Relaxed surfaces of Cd5Pd2 (Ibam)

Miller indices refer to the conventional cell with roughly a = 6.7 Å, b = 13.1 Å, c = 5.8 Å. A slab's termination, or an adsorbate's site, needn't be the most stable one. Unless it was free, the lattice is the bulk crystal's, which may come from another functional.

A (112) slab (40 Cd and 16 Pd atoms), relaxed in r2SCAN:
56
Lattice="8.0133 0 0 -0.2264 12.7565 0 0 0 24.0742" pbc="T T F"
Pd 4.518 3.541 7.553
Cd 1.945 4.346 7.584
Cd 5.699 11.16 7.569
Cd 4.385 6.21 7.82
Cd 1.085 9.61 7.763
Cd 6.95 4.629 8.021
Cd 0.358 12.519 7.953
Cd 5.948 1.359 8.218
Pd 3.003 11.513 8.213
Cd 2.966 1.459 8.309
Pd 1.722 7.032 8.513
Cd 6.949 7.658 8.46
Cd 3.851 8.922 8.541
Pd 0.367 2.436 8.951
Pd 7.332 10.356 9.745
Cd 4.174 3.878 10.223
Cd 0.898 4.979 10.225
Cd 4.757 11.29 10.337
Pd 6.212 5.81 10.622
Cd 7.456 0.342 10.682
Cd 3.441 6.729 10.681
Cd 1.715 11.53 10.675
Cd 0.727 8.195 10.899
Pd 4.756 1.238 10.975
Cd 2.013 1.967 11.146
Cd 5.778 8.485 11.162
Cd 6.798 3.168 11.39
Pd 3.143 9.393 11.66
Pd 2.554 4.639 12.414
Cd 6.912 10.864 12.685
Cd -0.08 5.547 12.913
Cd 3.684 12.065 12.928
Pd 1.168 0.038 13.099
Cd 4.971 5.837 13.175
Cd 6.481 0.933 13.392
Cd 3.982 2.502 13.4
Cd 2.256 7.303 13.393
Pd 7.499 8.222 13.452
Cd 0.941 2.742 13.737
Cd 4.8 9.053 13.85
Cd 1.523 10.154 13.852
Pd 6.379 3.676 14.329
Pd 5.331 11.597 15.123
Cd 1.847 5.11 15.534
Cd 6.762 6.374 15.614
Pd 3.976 7 15.561
Cd 2.731 12.573 15.765
Pd 2.694 2.52 15.861
Cd 7.762 12.673 15.856
Cd 5.339 1.513 16.121
Cd 6.76 9.403 16.053
Cd 4.612 4.422 16.311
Cd 1.312 7.822 16.255
Cd -0.002 2.872 16.505
Cd 3.752 9.686 16.491
Pd 1.179 10.491 16.521

A (112) slab with H added as an adsorbate (40 Cd, 1 H and 16 Pd atoms), relaxed in r2SCAN with the first 28 atoms held:
57
Lattice="8.0133 0 0 -0.2264 12.7565 0 0 0 24.0742" pbc="T T F"
Pd 4.518 3.541 6.303
Cd 1.945 4.346 6.334
Cd 5.699 11.16 6.319
Cd 1.085 9.61 6.513
Cd 4.385 6.21 6.57
Cd 0.358 12.519 6.703
Cd 6.95 4.629 6.771
Cd 5.948 1.359 6.968
Pd 3.003 11.513 6.963
Cd 2.966 1.459 7.059
Cd 6.949 7.658 7.21
Pd 1.722 7.032 7.263
Cd 3.851 8.922 7.291
Pd 0.367 2.436 7.701
Pd 7.332 10.356 8.495
Cd 4.174 3.878 8.973
Cd 0.898 4.979 8.975
Cd 4.757 11.29 9.087
Cd 7.456 0.342 9.432
Pd 6.212 5.81 9.372
Cd 3.441 6.729 9.431
Cd 1.715 11.53 9.425
Cd 0.727 8.195 9.649
Pd 4.756 1.238 9.725
Cd 2.013 1.967 9.896
Cd 5.778 8.485 9.912
Cd 6.798 3.168 10.14
Pd 3.143 9.393 10.41
Pd 2.58 4.66 11.144
Cd 6.871 10.937 11.582
Cd 7.905 5.595 11.666
Cd 3.727 12.047 11.74
Pd 1.17 0.12 11.907
Cd 4.962 6.054 11.945
Cd 6.403 0.958 12.125
Cd 3.757 2.391 12.2
Cd 2.215 7.254 12.191
Pd 7.401 8.236 12.26
Cd 1.497 10.137 12.34
Cd 0.814 2.885 12.446
Cd 4.732 9.194 12.574
Pd 6.163 3.69 12.849
Pd 5.399 11.683 14.088
Cd 6.71 6.239 14.448
Pd 3.956 7.247 14.396
Cd 2.545 12.616 14.444
Pd 0.246 10.81 14.564
Cd 7.99 0.695 14.666
Pd 2.336 2.584 14.666
Cd 5.08 1.63 14.835
Cd 4.371 4.486 14.784
Cd 0.971 8.128 14.777
Cd 1.751 5.407 14.853
Cd 6.162 9.044 15.017
Cd 3.186 9.92 15.017
Cd 7.662 3.482 15.204
H 6.698 11.242 15.261

A (112) slab with H added as an adsorbate (40 Cd, 1 H and 16 Pd atoms), relaxed in r2SCAN with the first 28 atoms held:
57
Lattice="8.0133 0 0 -0.2264 12.7565 0 0 0 24.0742" pbc="T T F"
Pd 4.518 3.541 6.303
Cd 1.945 4.346 6.334
Cd 5.699 11.16 6.319
Cd 1.085 9.61 6.513
Cd 4.385 6.21 6.57
Cd 0.358 12.519 6.703
Cd 6.95 4.629 6.771
Cd 5.948 1.359 6.968
Pd 3.003 11.513 6.963
Cd 2.966 1.459 7.059
Cd 6.949 7.658 7.21
Pd 1.722 7.032 7.263
Cd 3.851 8.922 7.291
Pd 0.367 2.436 7.701
Pd 7.332 10.356 8.495
Cd 4.174 3.878 8.973
Cd 0.898 4.979 8.975
Cd 4.757 11.29 9.087
Cd 7.456 0.342 9.432
Pd 6.212 5.81 9.372
Cd 3.441 6.729 9.431
Cd 1.715 11.53 9.425
Cd 0.727 8.195 9.649
Pd 4.756 1.238 9.725
Cd 2.013 1.967 9.896
Cd 5.778 8.485 9.912
Cd 6.798 3.168 10.14
Pd 3.143 9.393 10.41
Pd 2.546 4.653 11.174
Cd 6.892 10.882 11.428
Cd -0.083 5.573 11.646
Cd 3.683 12.058 11.676
Pd 1.168 0.044 11.847
Cd 4.968 5.886 11.915
Cd 6.463 0.947 12.131
Cd 3.952 2.493 12.14
Cd 2.285 7.313 12.181
Pd 7.464 8.232 12.206
Cd 0.902 2.751 12.465
Cd 4.782 9.055 12.607
Cd 1.505 10.149 12.567
Pd 6.327 3.705 13.026
Pd 5.342 11.637 13.877
Cd 1.827 5.141 14.284
Cd 6.83 6.343 14.332
Pd 4.042 6.996 14.423
Cd 2.749 12.592 14.518
Cd 8.003 0.016 14.608
Pd 2.626 2.526 14.599
Cd 6.771 9.448 14.76
Cd 5.318 1.549 14.865
Cd 1.33 7.86 15.017
Cd 4.573 4.367 15.082
Cd 7.944 3.008 15.221
Cd 3.747 9.731 15.241
Pd 1.165 10.538 15.232
H 4.972 6.414 15.702

A (112) slab (40 Cd and 16 Pd atoms), relaxed in r2SCAN with the first 28 atoms held:
56
Lattice="8.0133 0 0 -0.2264 12.7565 0 0 0 24.0742" pbc="T T F"
Pd 4.518 3.541 6.303
Cd 1.945 4.346 6.334
Cd 5.699 11.16 6.319
Cd 1.085 9.61 6.513
Cd 4.385 6.21 6.57
Cd 0.358 12.519 6.703
Cd 6.95 4.629 6.771
Cd 5.948 1.359 6.968
Pd 3.003 11.513 6.963
Cd 2.966 1.459 7.059
Cd 6.949 7.658 7.21
Pd 1.722 7.032 7.263
Cd 3.851 8.922 7.291
Pd 0.367 2.436 7.701
Pd 7.332 10.356 8.495
Cd 4.174 3.878 8.973
Cd 0.898 4.979 8.975
Cd 4.757 11.29 9.087
Cd 7.456 0.342 9.432
Pd 6.212 5.81 9.372
Cd 3.441 6.729 9.431
Cd 1.715 11.53 9.425
Cd 0.727 8.195 9.649
Pd 4.756 1.238 9.725
Cd 2.013 1.967 9.896
Cd 5.778 8.485 9.912
Cd 6.798 3.168 10.14
Pd 3.143 9.393 10.41
Pd 2.564 4.669 11.155
Cd 6.822 10.942 11.607
Cd 7.892 5.589 11.678
Cd 3.655 12.084 11.708
Pd 1.099 0.116 11.882
Cd 4.94 6.062 11.961
Cd 6.373 0.969 12.141
Cd 3.742 2.42 12.219
Cd 2.192 7.256 12.22
Pd 7.398 8.236 12.256
Cd 1.492 10.133 12.285
Cd 0.794 2.87 12.463
Cd 4.727 9.196 12.588
Pd 6.152 3.692 12.871
Pd 5.246 11.782 14.025
Pd 0.066 10.969 14.298
Pd 3.901 7.34 14.44
Cd 2.378 12.73 14.403
Cd 6.667 6.387 14.456
Pd 2.302 2.714 14.702
Cd 7.811 0.778 14.821
Cd 4.343 4.583 14.75
Cd 0.894 8.328 14.782
Cd 4.986 1.682 14.878
Cd 1.73 5.573 14.995
Cd 3.178 10.05 15.011
Cd 6.099 9.263 15.1
Cd 7.663 3.628 15.198

A (112) slab with CO added as an adsorbate (1 C, 40 Cd, 1 O and 16 Pd atoms), relaxed in r2SCAN with the first 28 atoms held:
58
Lattice="8.0133 0 0 -0.2264 12.7565 0 0 0 24.0742" pbc="T T F"
Pd 4.518 3.541 6.303
Cd 1.945 4.346 6.334
Cd 5.699 11.16 6.319
Cd 1.085 9.61 6.513
Cd 4.385 6.21 6.57
Cd 0.358 12.519 6.703
Cd 6.95 4.629 6.771
Cd 5.948 1.359 6.968
Pd 3.003 11.513 6.963
Cd 2.966 1.459 7.059
Cd 6.949 7.658 7.21
Pd 1.722 7.032 7.263
Cd 3.851 8.922 7.291
Pd 0.367 2.436 7.701
Pd 7.332 10.356 8.495
Cd 4.174 3.878 8.973
Cd 0.898 4.979 8.975
Cd 4.757 11.29 9.087
Cd 7.456 0.342 9.432
Pd 6.212 5.81 9.372
Cd 3.441 6.729 9.431
Cd 1.715 11.53 9.425
Cd 0.727 8.195 9.649
Pd 4.756 1.238 9.725
Cd 2.013 1.967 9.896
Cd 5.778 8.485 9.912
Cd 6.798 3.168 10.14
Pd 3.143 9.393 10.41
Pd 2.558 4.629 11.153
Cd 6.958 10.857 11.412
Cd -0.079 5.557 11.659
Cd 3.679 12.04 11.656
Pd 1.181 0.043 11.89
Cd 4.965 5.864 11.909
Cd 6.452 0.924 12.11
Cd 2.262 7.288 12.116
Cd 3.924 2.454 12.159
Pd 7.512 8.232 12.217
Cd 0.915 2.766 12.477
Cd 4.809 9.06 12.567
Cd 1.549 10.151 12.691
Pd 6.323 3.667 12.99
Pd 5.351 11.597 13.842
Pd 3.994 7.021 14.309
Cd 1.845 5.144 14.365
Cd 6.766 6.307 14.359
Cd 2.722 12.566 14.467
Cd 7.974 0.051 14.568
Pd 2.626 2.512 14.619
Cd 6.675 9.334 14.798
Cd 5.297 1.508 14.86
Cd 1.277 7.878 14.887
Cd 4.586 4.399 15.015
Cd 7.925 3 15.222
Cd 3.681 9.725 15.163
Pd 1.057 10.562 15.415
C 0.727 10.976 17.26
O 0.558 11.193 18.369

A (130) slab (30 Cd and 12 Pd atoms), relaxed in r2SCAN with the first 14 atoms held:
42
Lattice="5.787 0 0 2.8935 12.4261 0 0 0 24.8273" pbc="T T F"
Cd 2.894 0.872 10.917
Pd 5.787 0.244 11.058
Cd 4.34 10.263 11.297
Cd 7.234 10.263 11.297
Cd 5.787 2.804 12.128
Pd 2.894 7.892 12.074
Cd 1.447 5.421 12.414
Cd 4.34 5.421 12.414
Cd 5.787 8.039 12.7
Pd 2.894 2.951 12.754
Cd 1.447 0.58 13.53
Cd 4.34 0.58 13.53
Pd 5.787 10.599 13.769
Cd 2.894 9.971 13.91
Cd 5.787 7.077 7.228
Pd 2.894 6.763 7.539
Cd 1.459 4.397 7.57
Cd 4.328 4.397 7.57
Cd 2.894 9.409 8.176
Pd 2.894 1.992 8.435
Cd 4.364 11.906 8.598
Cd 7.21 11.906 8.598
Cd 5.787 2.09 8.859
Pd 5.787 9.451 8.878
Cd 4.353 7.182 9.845
Cd 7.221 7.182 9.845
Pd 5.787 4.666 10.085
Cd 2.894 4.052 10.195
Cd 2.894 6.791 14.632
Pd 5.787 6.176 14.742
Cd 1.434 3.661 14.983
Cd 4.353 3.661 14.983
Pd 5.787 1.392 15.949
Cd 5.787 8.753 15.968
Cd 4.316 11.363 16.229
Cd 7.258 11.363 16.229
Pd 2.894 8.851 16.392
Cd 2.894 1.433 16.651
Pd 2.894 4.08 17.288
Cd 4.328 6.445 17.257
Cd 7.246 6.445 17.257
Cd 5.787 3.766 17.6

A (130) slab (30 Cd and 12 Pd atoms), relaxed in r2SCAN with the first 22 atoms held:
42
Lattice="5.787 0 0 2.8935 12.4261 0 0 0 24.8273" pbc="T T F"
Cd 5.787 7.077 5.978
Cd 1.459 4.397 6.32
Cd 4.328 4.397 6.32
Pd 2.894 6.763 6.289
Cd 2.894 9.409 6.926
Pd 2.894 1.992 7.185
Cd 4.364 11.906 7.348
Cd 7.21 11.906 7.348
Cd 5.787 2.09 7.609
Pd 5.787 9.451 7.628
Cd 4.353 7.182 8.595
Cd 7.221 7.182 8.595
Pd 5.787 4.666 8.835
Cd 2.894 4.052 8.945
Cd 2.894 0.872 9.667
Pd 5.787 0.244 9.808
Cd 4.34 10.263 10.047
Cd 7.234 10.263 10.047
Pd 2.894 7.892 10.824
Cd 5.787 2.804 10.878
Cd 1.447 5.421 11.164
Cd 4.34 5.421 11.164
Pd 2.891 2.92 11.46
Cd 5.786 8.068 11.538
Cd 1.441 0.582 12.37
Cd 4.35 0.582 12.371
Pd 5.788 10.593 12.589
Cd 2.898 10.013 12.673
Cd 2.89 6.784 13.384
Pd 5.785 6.14 13.503
Cd 1.434 3.622 13.716
Cd 4.346 3.626 13.718
Cd 5.781 8.733 14.746
Pd 5.785 1.384 14.768
Cd 7.253 11.346 15.039
Pd 2.886 8.844 15.144
Cd 4.311 11.345 15.054
Cd 2.89 1.42 15.461
Pd 2.886 4.077 16.019
Cd 4.321 6.439 16.015
Cd 7.243 6.44 16.013
Cd 5.781 3.777 16.344

A (130) slab with H added as an adsorbate (60 Cd, 1 H and 24 Pd atoms), relaxed in r2SCAN with the first 44 atoms held:
85
Lattice="11.574 0 0 2.8935 12.4261 0 0 0 24.8273" pbc="T T F"
Cd 5.787 7.077 5.978
Cd 11.574 7.077 5.978
Cd 1.459 4.397 6.32
Cd 4.328 4.397 6.32
Cd 7.246 4.397 6.32
Cd 10.115 4.397 6.32
Pd 2.894 6.763 6.289
Pd 8.681 6.763 6.289
Cd 2.894 9.409 6.926
Cd 8.681 9.409 6.926
Pd 2.894 1.992 7.185
Pd 8.681 1.992 7.185
Cd 4.364 11.906 7.348
Cd 7.21 11.906 7.348
Cd 10.151 11.906 7.348
Cd 12.997 11.906 7.348
Cd 5.787 2.09 7.609
Cd 11.574 2.09 7.609
Pd 5.787 9.451 7.628
Pd 11.574 9.451 7.628
Cd 4.353 7.182 8.595
Cd 7.221 7.182 8.595
Cd 10.14 7.182 8.595
Cd 13.008 7.182 8.595
Pd 5.787 4.666 8.835
Pd 11.574 4.666 8.835
Cd 2.894 4.052 8.945
Cd 8.681 4.052 8.945
Cd 2.894 0.872 9.667
Cd 8.681 0.872 9.667
Pd 5.787 0.244 9.808
Pd 11.574 0.244 9.808
Cd 4.34 10.263 10.047
Cd 7.234 10.263 10.047
Cd 10.127 10.263 10.047
Cd 13.021 10.263 10.047
Pd 2.894 7.892 10.824
Pd 8.681 7.892 10.824
Cd 5.787 2.804 10.878
Cd 11.574 2.804 10.878
Cd 1.447 5.421 11.164
Cd 4.34 5.421 11.164
Cd 7.234 5.421 11.164
Cd 10.127 5.421 11.164
Pd 2.883 2.919 11.454
Pd 8.674 2.92 11.458
Cd 11.575 8.066 11.547
Cd 5.785 8.054 11.578
Cd 1.444 0.582 12.381
Cd 4.348 0.561 12.365
Cd 7.231 0.578 12.37
Cd 10.14 0.564 12.367
Pd 5.784 10.582 12.593
Pd 11.579 10.588 12.593
Cd 2.908 10.007 12.676
Cd 8.682 10.018 12.671
Cd 2.896 6.769 13.384
Cd 8.688 6.796 13.376
Pd 5.77 6.099 13.541
Pd 11.577 6.119 13.496
Cd 4.369 3.583 13.702
Cd 7.237 3.618 13.721
Cd 10.157 3.589 13.702
Cd 1.475 3.627 13.758
Pd 5.798 1.361 14.76
Pd 11.569 1.372 14.777
Cd 5.822 8.736 14.76
Cd 11.582 8.726 14.755
Cd 10.115 11.337 15.048
Cd 13.053 11.333 15.047
Pd 8.706 8.842 15.145
Cd 4.328 11.343 15.053
Cd 7.266 11.341 15.056
Pd 2.897 8.837 15.152
Cd 2.893 1.43 15.446
Cd 8.684 1.399 15.499
Pd 8.703 4.053 16.024
Cd 7.276 6.418 15.993
Cd 10.124 6.427 16.014
Cd 13.028 6.427 15.997
Cd 4.342 6.533 16.02
Pd 3.003 4.102 16.081
Cd 11.585 3.775 16.332
Cd 5.885 3.683 16.366
H 4.135 4.69 17.19

A (130) slab with CO added as an adsorbate (1 C, 60 Cd, 1 O and 24 Pd atoms), relaxed in r2SCAN with the first 44 atoms held:
86
Lattice="11.574 0 0 2.8935 12.4261 0 0 0 24.8273" pbc="T T F"
Cd 5.787 7.077 5.978
Cd 11.574 7.077 5.978
Cd 1.459 4.397 6.32
Cd 4.328 4.397 6.32
Cd 7.246 4.397 6.32
Cd 10.115 4.397 6.32
Pd 2.894 6.763 6.289
Pd 8.681 6.763 6.289
Cd 2.894 9.409 6.926
Cd 8.681 9.409 6.926
Pd 2.894 1.992 7.185
Pd 8.681 1.992 7.185
Cd 4.364 11.906 7.348
Cd 7.21 11.906 7.348
Cd 10.151 11.906 7.348
Cd 12.997 11.906 7.348
Cd 5.787 2.09 7.609
Cd 11.574 2.09 7.609
Pd 5.787 9.451 7.628
Pd 11.574 9.451 7.628
Cd 4.353 7.182 8.595
Cd 7.221 7.182 8.595
Cd 10.14 7.182 8.595
Cd 13.008 7.182 8.595
Pd 5.787 4.666 8.835
Pd 11.574 4.666 8.835
Cd 2.894 4.052 8.945
Cd 8.681 4.052 8.945
Cd 2.894 0.872 9.667
Cd 8.681 0.872 9.667
Pd 5.787 0.244 9.808
Pd 11.574 0.244 9.808
Cd 4.34 10.263 10.047
Cd 7.234 10.263 10.047
Cd 10.127 10.263 10.047
Cd 13.021 10.263 10.047
Pd 2.894 7.892 10.824
Pd 8.681 7.892 10.824
Cd 5.787 2.804 10.878
Cd 11.574 2.804 10.878
Cd 1.447 5.421 11.164
Cd 4.34 5.421 11.164
Cd 7.234 5.421 11.164
Cd 10.127 5.421 11.164
Pd 8.682 2.916 11.446
Pd 2.893 2.933 11.475
Cd 5.793 8.064 11.533
Cd 11.567 8.065 11.522
Cd 1.447 0.591 12.374
Cd 4.349 0.58 12.371
Cd 7.23 0.563 12.369
Cd 10.139 0.562 12.366
Pd 5.79 10.587 12.58
Pd 11.577 10.577 12.585
Cd 2.899 10.015 12.672
Cd 8.685 10.005 12.676
Cd 2.892 6.825 13.355
Cd 8.683 6.772 13.387
Pd 5.8 6.128 13.492
Pd 11.562 6.14 13.491
Cd 7.209 3.59 13.688
Cd 10.16 3.594 13.686
Cd 4.317 3.634 13.801
Cd 1.48 3.66 13.805
Cd 5.794 8.715 14.749
Pd 5.795 1.364 14.763
Pd 11.576 1.373 14.756
Cd 11.578 8.72 14.765
Cd 4.32 11.325 15.03
Cd 7.269 11.319 15.035
Cd 10.115 11.327 15.045
Cd 13.046 11.333 15.034
Pd 2.902 8.834 15.148
Pd 8.687 8.822 15.151
Cd 2.896 1.363 15.445
Cd 8.682 1.402 15.476
Cd 4.323 6.374 15.942
Cd 13.044 6.379 15.945
Pd 8.683 4.059 15.991
Cd 7.25 6.427 16.021
Cd 10.121 6.42 16.024
Cd 5.864 3.738 16.348
Cd 11.499 3.737 16.35
Pd 2.899 3.941 16.312
C 2.894 3.604 18.209
O 2.892 3.447 19.341

A (110) slab (20 Cd and 8 Pd atoms), relaxed in r2SCAN:
28
Lattice="5.787 0 0 2.8935 7.4727 0 0 0 25.8397" pbc="T T F"
Cd 5.787 0.362 7.338
Pd 2.894 0.636 7.698
Cd 5.787 5.417 8.013
Cd 1.46 2.904 8.34
Cd 4.327 2.904 8.34
Pd 2.894 5.336 8.665
Cd 4.348 7.425 9.944
Cd 7.226 7.425 9.944
Pd 5.787 2.21 10.834
Cd 4.332 4.666 11.049
Cd 7.242 4.666 11.049
Cd 2.894 2.043 11.488
Pd 5.787 6.754 12.361
Cd 2.894 7.38 12.516
Cd 5.787 3.39 13.323
Pd 2.894 4.016 13.478
Cd 2.894 1.254 14.352
Cd 4.348 6.104 14.791
Cd 7.226 6.104 14.791
Pd 5.787 1.087 15.006
Cd 1.455 3.346 15.895
Cd 4.332 3.346 15.895
Pd 5.787 5.434 17.175
Cd 1.46 0.394 17.5
Cd 4.327 0.394 17.5
Cd 2.894 5.353 17.827
Pd 2.894 2.662 18.142
Cd 5.787 2.936 18.502

A (110) slab with H added as an adsorbate (40 Cd, 1 H and 16 Pd atoms), relaxed in r2SCAN with the first 28 atoms held:
57
Lattice="2.8935 7.4727 0 -8.6805 7.4727 0 0 0 25.8397" pbc="T T F"
Cd 0 0.362 6.088
Cd -2.894 7.835 6.088
Pd -5.787 8.108 6.448
Pd 0 8.108 6.448
Cd -5.787 5.417 6.763
Cd 0 5.417 6.763
Cd -1.46 2.904 7.09
Cd -7.22 10.376 7.09
Cd -4.354 10.376 7.09
Cd -1.433 10.376 7.09
Pd -2.894 5.336 7.415
Pd -5.787 12.809 7.415
Cd -7.226 7.425 8.694
Cd -4.348 7.425 8.694
Cd -1.439 7.425 8.694
Cd 1.439 7.425 8.694
Pd 0 2.21 9.584
Pd -2.894 9.683 9.584
Cd -4.332 4.666 9.799
Cd -1.455 4.666 9.799
Cd 1.455 4.666 9.799
Cd -4.348 12.139 9.799
Cd -5.787 9.516 10.238
Cd 0 9.516 10.238
Pd -5.787 6.754 11.111
Pd 0 6.754 11.111
Cd -2.894 7.38 11.266
Cd -5.787 14.853 11.266
Cd 0.025 3.373 12.091
Cd -2.889 10.83 12.072
Pd -2.887 3.976 12.246
Pd -5.785 11.478 12.209
Cd -5.784 8.725 13.098
Cd 0.004 8.707 13.11
Cd -4.348 6.064 13.492
Cd -1.438 6.085 13.536
Cd 1.436 6.063 13.533
Cd -4.335 13.569 13.525
Pd -0.002 1.069 13.757
Pd -2.9 8.543 13.783
Cd -4.338 10.825 14.627
Cd -1.439 3.331 14.659
Cd -7.189 10.773 14.697
Cd -1.442 10.791 14.676
Pd -5.779 5.442 15.879
Pd 0.001 5.423 15.92
Cd -4.342 7.815 16.177
Cd 1.448 7.845 16.248
Cd -7.205 7.882 16.246
Cd -1.419 7.852 16.238
Cd -5.774 12.809 16.536
Cd -2.874 5.335 16.618
Pd -2.886 2.645 16.912
Pd -5.668 10.105 16.958
Cd 0.026 2.926 17.269
Cd -2.808 10.47 17.307
H -4.487 9.895 18.173

A (110) slab with H added as an adsorbate (40 Cd, 1 H and 16 Pd atoms), relaxed in r2SCAN with the first 28 atoms held:
57
Lattice="2.8935 7.4727 0 -8.6805 7.4727 0 0 0 25.8397" pbc="T T F"
Cd 0 0.362 6.088
Cd -2.894 7.835 6.088
Pd -5.787 8.108 6.448
Pd 0 8.108 6.448
Cd -5.787 5.417 6.763
Cd 0 5.417 6.763
Cd -1.46 2.904 7.09
Cd -7.22 10.376 7.09
Cd -4.354 10.376 7.09
Cd -1.433 10.376 7.09
Pd -2.894 5.336 7.415
Pd -5.787 12.809 7.415
Cd -7.226 7.425 8.694
Cd -4.348 7.425 8.694
Cd -1.439 7.425 8.694
Cd 1.439 7.425 8.694
Pd 0 2.21 9.584
Pd -2.894 9.683 9.584
Cd -4.332 4.666 9.799
Cd -1.455 4.666 9.799
Cd 1.455 4.666 9.799
Cd -4.348 12.139 9.799
Cd -5.787 9.516 10.238
Cd 0 9.516 10.238
Pd -5.787 6.754 11.111
Pd 0 6.754 11.111
Cd -2.894 7.38 11.266
Cd -5.787 14.853 11.266
Cd 0.017 3.362 12.075
Cd -2.903 10.817 12.081
Pd -2.88 3.994 12.225
Pd -5.782 11.487 12.204
Cd -5.779 8.708 13.124
Cd 0.027 8.709 13.098
Cd -4.337 6.07 13.52
Cd -1.429 6.084 13.534
Cd 1.449 6.094 13.522
Cd -4.315 13.536 13.526
Pd 0.061 1.062 13.796
Pd -2.903 8.527 13.779
Cd -1.44 3.313 14.643
Cd -7.204 10.819 14.638
Cd -1.422 10.774 14.639
Cd -4.354 10.786 14.658
Pd -5.745 5.384 15.897
Pd 0.002 5.412 15.909
Cd -1.415 7.834 16.246
Cd -7.225 7.755 16.283
Cd -4.32 7.812 16.268
Cd 1.449 7.817 16.252
Cd -5.785 12.744 16.547
Cd -2.879 5.316 16.586
Pd -2.871 2.625 16.891
Pd -5.827 10.019 16.935
Cd -2.889 10.386 17.249
Cd -0.005 2.944 17.258
H -6.084 8.803 17.976

A (110) slab with CO added as an adsorbate (1 C, 40 Cd, 1 O and 16 Pd atoms), relaxed in r2SCAN with the first 28 atoms held:
58
Lattice="2.8935 7.4727 0 -8.6805 7.4727 0 0 0 25.8397" pbc="T T F"
Cd 0 0.362 6.088
Cd -2.894 7.835 6.088
Pd -5.787 8.108 6.448
Pd 0 8.108 6.448
Cd -5.787 5.417 6.763
Cd 0 5.417 6.763
Cd -1.46 2.904 7.09
Cd -7.22 10.376 7.09
Cd -4.354 10.376 7.09
Cd -1.433 10.376 7.09
Pd -2.894 5.336 7.415
Pd -5.787 12.809 7.415
Cd -7.226 7.425 8.694
Cd -4.348 7.425 8.694
Cd -1.439 7.425 8.694
Cd 1.439 7.425 8.694
Pd 0 2.21 9.584
Pd -2.894 9.683 9.584
Cd -4.332 4.666 9.799
Cd -1.455 4.666 9.799
Cd 1.455 4.666 9.799
Cd -4.348 12.139 9.799
Cd -5.787 9.516 10.238
Cd 0 9.516 10.238
Pd -5.787 6.754 11.111
Pd 0 6.754 11.111
Cd -2.894 7.38 11.266
Cd -5.787 14.853 11.266
Cd 0.032 3.383 12.089
Cd -2.929 10.864 12.086
Pd -2.891 4.007 12.224
Pd -5.788 11.465 12.228
Cd -5.795 8.728 13.08
Cd 0.009 8.721 13.101
Cd -4.344 6.105 13.524
Cd -1.439 6.104 13.537
Cd 1.44 6.07 13.536
Cd -4.331 13.539 13.524
Pd -0.002 1.072 13.749
Pd -2.885 8.564 13.747
Cd -1.446 3.344 14.634
Cd -1.442 10.827 14.631
Cd -7.196 10.777 14.722
Cd -4.379 10.784 14.719
Pd -0.008 5.447 15.906
Pd -5.772 5.453 15.899
Cd -7.211 7.884 16.181
Cd -4.355 7.89 16.213
Cd -1.435 7.874 16.25
Cd 1.436 7.868 16.255
Cd -2.899 5.369 16.587
Cd -5.779 12.847 16.558
Pd -2.892 2.675 16.89
Pd -5.797 10.17 17.145
Cd -2.845 10.444 17.241
Cd -0.058 2.97 17.256
C -5.788 10.007 19.061
O -5.781 9.91 20.199
